Relaxed point defects in Mg3CdSe4 (P-43m)

Each is one defect in a periodic cell, named by the atoms that it adds and removes. Nearby atoms may have rearranged, and its site needn't be the most stable one. Unless it was free, the lattice is the bulk crystal's, which may come from another functional.

Ag in place of one Mg atom (AgCd6Mg17Se24, charge +2, atomic moments summing to 2 μB), relaxed in r2SCAN+rVV10:
48
Lattice="-5.9701 -5.9701 5.9701 -5.9701 5.9701 5.9701 -5.9701 0 -11.9401" pbc="T T T"
Se -7.501 -1.532 -10.403
Se -7.52 1.529 -7.492
Mg -8.92 -2.938 -6.004
Cd -11.92 0.008 -5.987
Cd -5.897 -0.004 -5.969
Mg -8.985 3.031 -5.935
Se -7.469 -1.516 -4.468
Se -10.392 -4.437 -4.442
Se -10.416 1.517 -4.447
Ag -11.941 -2.975 -2.982
Mg -8.91 0.022 -3.037
Mg -2.983 0.006 -2.986
Mg -11.939 2.984 -2.986
Mg -5.972 2.985 -2.975
Mg -14.965 0.021 -2.931
Se -7.454 -4.427 -1.543
Se -10.372 -1.537 -1.526
Se -4.428 -1.524 -1.532
Se -13.46 1.52 -1.522
Se -7.498 1.52 -1.529
Se -10.404 4.435 -1.538
Mg -8.898 -3.041 0.028
Cd -11.953 0.009 0.014
Cd -5.966 -0.016 -0.017
Cd -0.066 -0.002 -0.005
Mg -8.936 2.988 -0.004
Se -10.414 -4.426 1.533
Se -13.462 -1.516 1.53
Se -7.487 -1.526 1.519
Se -10.381 1.504 1.506
Se -4.485 1.546 1.543
Se -7.505 4.45 1.532
Mg -3.021 -0.01 2.928
Mg -5.963 -2.986 2.975
Mg -14.886 -0.012 3.04
Mg -8.951 -0.027 2.985
Mg -11.898 2.988 2.96
Mg -6.014 2.99 3.011
Se -7.494 -4.423 4.44
Se -10.417 -1.528 4.447
Se -4.443 -1.519 4.44
Se -7.523 1.503 4.467
Se -4.467 4.452 4.469
Mg -9.007 -3.036 5.946
Cd -11.936 -0.015 5.982
Mg -8.969 2.984 5.978
Se -7.531 -1.532 7.497
Se -10.409 1.517 7.5

Na in place of one Cd atom (Cd5Mg18NaSe24, charge +1), relaxed in r2SCAN+rVV10:
48
Lattice="-5.9701 -5.9701 5.9701 -5.9701 5.9701 5.9701 -5.9701 0 -11.9401" pbc="T T T"
Se -7.606 1.512 -7.503
Se -10.516 -1.611 -7.386
Mg -8.78 -3.059 -6.184
Cd -5.998 -0.032 -6.031
Cd -11.931 0.003 -5.888
Mg -8.798 3.035 -5.812
Se -7.517 -1.587 -4.519
Se -10.345 1.549 -4.479
Se -4.459 1.463 -4.531
Mg -8.897 0 -3.053
Mg -11.829 3.075 -3.079
Mg -3.055 0.012 -2.988
Mg -14.847 0.245 -2.927
Mg -5.808 2.87 -2.904
Mg -12.262 -2.695 -2.697
Se -7.525 -4.406 -1.612
Se -10.324 -1.583 -1.614
Se -13.141 1.531 -1.582
Se -10.354 4.531 -1.611
Se -4.454 -1.547 -1.518
Se -7.491 1.519 -1.54
Se -16.053 -0.867 -0.856
Mg -8.979 3.02 -0.081
Mg -8.936 -3.018 0.008
Cd -11.754 -0.021 0.023
Cd -5.969 -0.007 -0.02
Na -0.652 0.027 0.066
Se -16.016 0.855 0.851
Se -7.528 -1.479 1.501
Se -10.325 1.572 1.538
Se -7.564 4.482 1.498
Se -13.156 -1.62 1.567
Se -4.469 1.543 1.587
Se -1.75 -1.69 1.734
Mg -6.351 2.705 2.733
Mg -14.7 -0.138 2.9
Mg -11.921 2.998 2.943
Mg -6.084 -2.966 3.005
Mg -8.973 -0.017 3.025
Mg -3.138 -0.091 3.071
Se -7.746 -4.28 4.334
Se -10.462 -1.462 4.493
Se -7.55 1.509 4.557
Cd -12.021 0.051 5.94
Mg -9.044 -2.923 5.986
Mg -9.079 2.953 6.064
Se -7.62 -1.454 7.547
Se -10.544 1.496 7.564

Na in place of one Cd atom (Cd5Mg18NaSe24, charge +2, atomic moments summing to 0.6 μB), relaxed in r2SCAN+rVV10:
48
Lattice="-5.9701 -5.9701 5.9701 -5.9701 5.9701 5.9701 -5.9701 0 -11.9401" pbc="T T T"
Se -7.59 1.517 -7.484
Se -10.515 -1.628 -7.364
Mg -8.8 -3.073 -6.128
Cd -5.991 -0.039 -6.018
Cd -11.927 0.007 -5.871
Mg -8.823 3.053 -5.825
Se -7.51 -1.583 -4.511
Se -10.343 1.553 -4.475
Mg -8.884 0.009 -3.055
Mg -3.097 -0.049 -3.033
Mg -11.798 3.055 -3.043
Mg -14.858 0.211 -2.888
Mg -5.84 2.89 -2.924
Mg -12.231 -2.705 -2.684
Se -7.516 -4.421 -1.633
Se -10.3 -1.577 -1.615
Se -13.176 1.541 -1.563
Se -10.348 4.544 -1.605
Se -4.456 -1.555 -1.507
Se -7.484 1.525 -1.536
Se -16.147 -0.869 -0.853
Mg -8.965 3.031 -0.086
Mg -8.921 -3.029 -0.017
Cd -11.726 -0.014 0.009
Cd -5.977 -0.009 -0.024
Na -0.778 0.038 0.049
Se -16.114 0.854 0.856
Se -10.42 -4.486 1.445
Se -13.172 -1.596 1.537
Se -7.527 -1.497 1.5
Se -10.31 1.584 1.528
Se -7.532 4.488 1.499
Se -4.464 1.516 1.596
Se -1.805 -1.743 1.783
Mg -6.337 2.703 2.741
Mg -14.723 -0.128 2.872
Mg -11.916 2.991 2.932
Mg -6.031 -2.943 2.974
Mg -8.964 -0.007 3.006
Mg -3.152 -0.061 3.134
Se -7.852 -4.192 4.259
Se -10.438 -1.474 4.475
Se -7.536 1.494 4.553
Cd -12.021 0.049 5.914
Mg -9.092 2.906 6.021
Mg -9.082 -2.876 6.071
Se -7.599 -1.454 7.573
Se -10.526 1.469 7.567

Na in place of one Cd atom (Cd11Mg36NaSe48, charge -1), relaxed in r2SCAN+rVV10:
96
Lattice="5.9701 11.9401 5.9701 5.9701 5.9701 -11.9401 -5.9701 11.9401 -5.9701" pbc="T T T"
Se 1.533 16.371 -13.477
Cd -0.001 17.91 -11.972
Mg 2.982 14.919 -11.946
Mg 2.987 20.898 -11.944
Se 4.433 10.4 -10.407
Se 1.532 13.467 -10.408
Se -1.523 16.383 -10.423
Se 4.444 16.371 -10.414
Se 1.527 19.433 -10.418
Se 4.444 22.358 -10.416
Mg 5.997 8.944 -8.963
Mg 2.982 11.928 -8.957
Mg -0.008 14.917 -8.959
Mg 5.975 14.917 -8.953
Mg 2.99 17.906 -8.962
Mg 0.002 20.894 -8.958
Mg 5.973 20.897 -8.96
Mg 2.983 23.878 -8.953
Mg 5.938 26.869 -8.967
Se 4.43 7.502 -7.51
Se 1.518 10.413 -7.493
Se 7.493 10.424 -7.482
Se -1.541 13.472 -7.509
Se 4.431 13.467 -7.501
Se 1.531 16.374 -7.511
Se 7.504 16.371 -7.504
Se 4.447 19.431 -7.502
Se 1.523 22.35 -7.492
Se 7.487 22.36 -7.503
Se 4.433 25.398 -7.489
Mg 2.98 8.948 -5.976
Cd -0.032 11.94 -5.972
Cd 5.96 11.943 -5.96
Mg 2.982 14.924 -5.968
Cd 0.009 17.912 -5.981
Cd 6 17.912 -5.97
Mg 2.993 20.893 -5.971
Mg 8.963 20.882 -6.003
Cd 5.967 23.881 -5.972
Mg -2.994 14.914 -5.941
Mg 8.963 14.927 -5.939
Se 1.54 19.426 -4.459
Se 4.456 22.344 -4.451
Se 1.531 7.498 -4.437
Se -1.537 10.402 -4.437
Se 4.429 10.404 -4.439
Se -4.393 13.519 -4.391
Se 1.522 13.463 -4.443
Se 7.482 13.457 -4.43
Se 10.366 16.329 -4.4
Se -1.513 16.394 -4.447
Se 4.449 16.381 -4.449
Se 7.512 19.44 -4.435
Mg 2.983 5.958 -2.988
Mg -0.008 8.95 -2.987
Mg 2.978 11.936 -2.98
Mg -2.997 11.965 -2.996
Mg -0.004 14.928 -2.983
Mg 5.969 14.924 -2.977
Mg -2.983 17.901 -2.982
Mg 2.988 17.908 -2.988
Mg 8.965 17.869 -2.997
Mg 0.03 20.896 -2.978
Mg 5.971 20.887 -2.991
Mg 2.973 23.839 -2.975
Se 1.569 22.299 -1.575
Se 1.534 4.429 -1.537
Se -1.528 7.486 -1.527
Se 4.439 7.497 -1.539
Se 1.526 10.4 -1.527
Se -1.521 13.469 -1.521
Se 4.438 13.462 -1.523
Se 1.525 16.388 -1.527
Se 7.489 16.374 -1.515
Se -1.537 19.443 -1.537
Se 4.451 19.429 -1.539
Na -0.001 0.008 -0.001
Cd -0.002 5.938 -0.003
Mg 2.987 8.947 0.004
Cd 0 11.941 -0.001
Cd 5.971 11.942 0.028
Mg 2.981 14.927 0.003
Mg 8.95 14.917 0.001
Cd 0.001 17.939 0
Cd 5.969 17.912 -0.004
Mg 2.973 20.899 -0.032
Se 1.524 7.484 1.524
Se 4.437 10.401 1.532
Se 1.52 13.468 1.519
Se 7.507 13.469 1.54
Se 4.439 16.392 1.516
Se 1.535 19.445 1.534
Mg 2.996 11.963 2.994
Mg 5.939 14.913 2.99
Mg 2.98 17.903 2.979
Se 4.391 13.517 4.388

K in place of one Mg atom (Cd6KMg17Se24, charge +1), relaxed in r2SCAN+rVV10:
48
Lattice="-5.9701 -5.9701 5.9701 -5.9701 5.9701 5.9701 -5.9701 0 -11.9401" pbc="T T T"
Se -7.609 -1.498 -10.276
Se -8.044 1.109 -6.837
Cd -5.77 0.023 -6.167
Mg -9.012 -2.84 -5.863
Mg -9.355 2.938 -5.682
Se -7.059 -1.73 -4.664
Se -10.696 1.406 -4.201
Se -10.269 -3.698 -3.689
Mg -8.586 0.037 -3.627
Mg -3.012 0.033 -3.19
Mg -12.091 2.991 -2.831
Se -9.659 -1.899 -2.173
Se -7.44 1.463 -1.791
K -12.604 -2.284 -1.692
Se -10.312 4.459 -1.729
Se -4.297 -1.457 -1.556
Se -13.716 1.517 -1.481
Mg -8.593 -3.098 -0.15
Mg -8.841 2.969 -0.248
Cd -5.942 0.035 -0.134
Cd -12.257 0.53 0.383
Se -10.322 -4.321 1.292
Se -7.431 -1.495 1.425
Se -10.174 1.515 1.419
Se -7.499 4.379 1.439
Se -13.55 -1.467 1.459
Se -4.489 1.487 1.525
Mg -11.896 -2.956 2.818
Mg -6.028 -2.994 2.948
Mg -8.864 -0.06 2.971
Mg -14.815 0.18 3.043
Mg -6.016 2.927 2.951
Mg -11.661 2.955 2.998
Mg -3.183 -0.013 3.138
Se -7.592 -4.445 4.349
Se -10.338 -1.636 4.316
Se -13.081 1.382 4.409
Se -4.63 -1.614 4.523
Se -7.54 1.55 4.459
Se -4.507 4.407 4.477
Cd -6.437 5.64 5.666
Mg -9 -3.037 5.979
Cd -11.746 -0.217 5.99
Cd -6.147 -0.059 6.035
Mg -8.986 2.976 6.014
Se -7.688 -1.551 7.475
Se -10.482 1.544 7.481
Mg -9.099 -0.025 8.861

K in place of one Mg atom (Cd6KMg17Se24, charge +3, atomic moments summing to 1.3 μB), relaxed in r2SCAN+rVV10:
48
Lattice="-5.9701 -5.9701 5.9701 -5.9701 5.9701 5.9701 -5.9701 0 -11.9401" pbc="T T T"
Se -10.393 4.405 -7.459
Se -8.204 0.947 -7.101
Mg -9.114 -2.866 -5.951
Cd -6.124 -0.261 -5.877
Mg -9.313 2.886 -5.71
Se -12.882 -2.149 -4.703
Se -11.172 -3.855 -4.637
Se -4.56 1.457 -4.623
Se -7.631 -1.671 -4.276
Se -10.649 1.347 -4.222
Mg -3.077 -0.085 -3.171
Mg -8.811 0.136 -2.951
Mg -12.101 2.983 -2.939
Mg -5.959 -2.945 -2.846
Mg -15.133 0.218 -2.714
K -12.069 -2.931 -1.695
Se -7.408 1.732 -1.597
Se -4.408 -1.47 -1.503
Se -10.51 4.405 -1.54
Se -13.534 1.564 -1.348
Se -9.816 -1.075 -0.912
Cd -5.884 0.198 -0.115
Mg -8.96 2.988 -0.016
Mg -8.752 -3.164 0.158
Cd -11.897 0.227 0.217
Se -13.469 -1.593 1.374
Se -7.416 -1.363 1.414
Se -4.368 1.714 1.393
Se -7.469 4.418 1.463
Se -10.351 1.691 1.667
Mg -3.02 0 2.601
Mg -5.901 -2.982 2.745
Mg -11.822 -2.93 2.874
Mg -5.947 3.005 2.933
Mg -8.878 0.074 2.967
Mg -14.624 -0.378 3.261
Se -7.507 -4.457 4.045
Se -4.353 -1.485 4.229
Se -10.301 -1.505 4.337
Se -7.38 1.508 4.426
Se -13.419 1.443 4.456
Cd -6.107 -5.888 5.722
Mg -8.833 -3.079 5.693
Cd -5.889 -0.078 5.848
Mg -8.858 2.995 5.869
Cd -11.836 -0.119 5.955
Se -10.28 1.482 7.385
Se -7.404 4.46 7.364

K in place of one Mg atom (Cd6KMg17Se24, charge +2, atomic moments summing to 0.7 μB), relaxed in r2SCAN+rVV10:
48
Lattice="-5.9701 -5.9701 5.9701 -5.9701 5.9701 5.9701 -5.9701 0 -11.9401" pbc="T T T"
Se -7.955 0.986 -6.907
Cd -5.73 -0.016 -5.941
Mg -8.924 -2.781 -5.81
Mg -9.187 2.875 -5.71
Se -7.199 -1.578 -4.412
Se -13.444 4.416 -4.336
Se -10.563 1.382 -4.197
Se -10.256 -3.857 -3.81
Mg -8.791 -0.125 -3.091
Mg -2.918 0.03 -3.094
Mg -5.984 2.939 -3.108
K -13.121 -2.924 -2.869
Mg -11.956 2.985 -2.819
Se -10.198 -2.127 -2.089
Se -7.433 1.46 -1.612
Se -10.307 4.455 -1.573
Se -16.303 -1.566 -1.49
Se -4.257 -1.461 -1.526
Se -13.608 1.607 -1.42
Mg -8.73 -3.089 -0.14
Cd -5.849 0.023 -0.054
Mg -8.809 2.993 -0.106
Cd -12.223 0.313 0.325
Se -10.281 -4.348 1.446
Se -7.486 -1.462 1.387
Se -10.26 1.523 1.421
Se -13.559 -1.533 1.512
Se -7.407 4.44 1.479
Se -4.311 1.51 1.553
Mg -6.092 -2.918 2.923
Mg -8.88 -0.007 2.936
Mg -5.885 2.989 2.909
Mg -11.664 2.971 3.029
Mg -3.132 -0.182 3.071
Mg -14.801 0.094 3.112
Se -10.43 -1.553 4.244
Se -7.468 1.617 4.346
Se -7.491 -4.422 4.43
Se -13.154 1.465 4.427
Se -4.594 -1.646 4.539
Cd -6.281 5.657 5.701
Mg -9.084 -2.99 5.814
Cd -5.969 0.109 5.904
Cd -11.745 -0.095 5.983
Mg -8.896 2.973 5.983
Se -8.051 -1.001 7.046
Se -10.493 1.678 7.48
Mg -9.146 0.218 9.006

K in place of one Mg atom (Cd12KMg35Se48, charge -1), relaxed in r2SCAN+rVV10:
96
Lattice="5.9701 11.9401 5.9701 5.9701 5.9701 -11.9401 -5.9701 11.9401 -5.9701" pbc="T T T"
Mg 0.002 14.94 -14.927
Se 1.526 16.392 -13.464
Se 4.436 19.424 -13.465
Cd 0.024 11.952 -11.956
Mg 2.972 14.935 -11.945
Cd -0.039 17.869 -11.915
Cd 5.965 17.906 -11.941
Mg 3.045 20.906 -11.879
Cd 5.956 23.892 -11.934
Se 4.143 10.664 -10.666
Se 1.47 13.546 -10.428
Se -1.568 16.357 -10.357
Se 4.447 16.369 -10.408
Se 1.529 19.421 -10.42
Se 4.492 22.362 -10.355
Mg 0.026 8.942 -8.97
Mg -2.949 11.932 -8.972
Mg 2.907 12.009 -8.981
Mg 5.969 14.9 -8.956
Mg 2.977 17.898 -8.966
Mg 5.972 20.859 -8.96
Mg 2.992 23.894 -8.952
Mg 8.948 23.888 -8.96
K 5.953 9.022 -8.939
Mg -0.007 14.96 -8.945
Se 7.45 22.356 -7.561
Se 1.54 10.403 -7.504
Se -1.472 13.452 -7.547
Se 4.43 13.462 -7.494
Se 1.536 16.386 -7.489
Se 7.496 16.36 -7.503
Se 4.44 19.412 -7.508
Se 10.408 19.414 -7.493
Se 1.526 22.348 -7.513
Se 4.439 25.427 -7.493
Se 4.172 7.263 -7.29
Se 7.796 10.672 -7.249
Mg 2.975 2.982 -5.95
Cd 0.007 11.927 -5.985
Mg -2.93 14.888 -6.013
Mg 2.979 14.914 -5.97
Mg 8.97 14.92 -5.965
Cd -0.01 17.912 -5.976
Cd 5.972 17.892 -5.968
Mg 3.003 20.897 -5.993
Mg 8.895 20.9 -6.035
Cd 0.003 5.969 -5.947
Mg 2.919 8.916 -5.919
Cd 5.998 11.986 -5.932
Se -4.203 13.251 -4.641
Se -1.471 10.359 -4.472
Se 4.433 10.414 -4.462
Se 10.415 16.384 -4.451
Se 1.556 19.426 -4.474
Se 7.506 19.41 -4.455
Se 4.469 22.341 -4.467
Se 1.483 7.476 -4.367
Se 1.518 13.468 -4.438
Se 7.506 13.528 -4.383
Se -1.529 16.387 -4.448
Se 4.426 16.371 -4.444
Mg -0.002 2.975 -2.956
Mg 2.966 5.959 -2.957
Mg -0.001 8.962 -2.964
Mg 5.967 8.954 -3.017
Mg -2.929 11.87 -3.012
Mg 2.975 11.922 -3.002
Mg -0.019 14.922 -2.98
Mg 5.918 14.907 -2.964
Mg 8.885 17.821 -2.964
Mg 2.981 17.902 -2.983
Mg -2.906 17.985 -2.968
Mg 0.054 20.913 -3.035
Se -1.562 7.552 -1.567
Se 1.579 22.318 -1.588
Se 1.522 4.433 -1.5
Se 4.443 7.509 -1.538
Se 1.533 10.412 -1.522
Se 4.4 13.446 -1.52
Se 7.421 16.314 -1.494
Se 1.519 16.379 -1.523
Se 4.459 19.421 -1.544
Se -1.447 19.521 -1.536
Cd -0.033 6.012 -0.04
Mg 2.985 8.953 -0.001
Cd 5.978 11.948 -0.01
Mg 2.975 14.925 0.013
Mg 3.002 20.885 -0.02
Cd 0.039 23.834 -0.035
Se 1.537 7.494 1.518
Se 4.451 10.409 1.511
Se 1.54 13.442 1.534
Se 7.494 13.455 1.544
Se 4.437 16.368 1.545
Se 1.534 19.453 1.52
Mg 2.998 11.918 2.992
